Relaxed surfaces of LaNi2B2 (I4/mmm)

Miller indices refer to the conventional cell with roughly a = 3.7 Å, c = 9.7 Å. A slab's termination, or an adsorbate's site, needn't be the most stable one. Unless it was free, the lattice is the bulk crystal's, which may come from another functional.

A (001) slab with La beyond the crystal's formula (B4La3Ni4), relaxed in r2SCAN:
11
Lattice="3.5823 0 0 0 3.5823 0 0 0 26.1249" pbc="T T F"
La 0 0 7.999
B 1.791 1.791 9.41
Ni 1.791 0 10.454
Ni 0 1.791 10.454
B 0 0 11.351
La 1.791 1.791 13.062
B 0 0 14.773
Ni 1.791 0 15.671
Ni 0 1.791 15.671
B 1.791 1.791 16.715
La 0 0 18.126

A (001) slab with La3Ni2 beyond the crystal's formula (B6La6Ni8), relaxed in r2SCAN:
20
Lattice="5.0661 0 0 0 5.0661 0 0 0 26.1249" pbc="T T F"
La 0 0 8.069
La 2.533 2.533 8.069
B 0 2.533 9.402
Ni 1.24 1.293 10.484
Ni 3.826 1.293 10.484
Ni 1.24 3.774 10.484
Ni 3.826 3.774 10.484
B 0 0 11.319
B 2.533 2.533 11.319
La 2.533 0 13.062
La 0 2.533 13.062
B 0 0 14.806
B 2.533 2.533 14.806
Ni 1.24 1.293 15.641
Ni 3.826 1.293 15.641
Ni 1.24 3.774 15.641
Ni 3.826 3.774 15.641
B 0 2.533 16.722
La 0 0 18.056
La 2.533 2.533 18.056
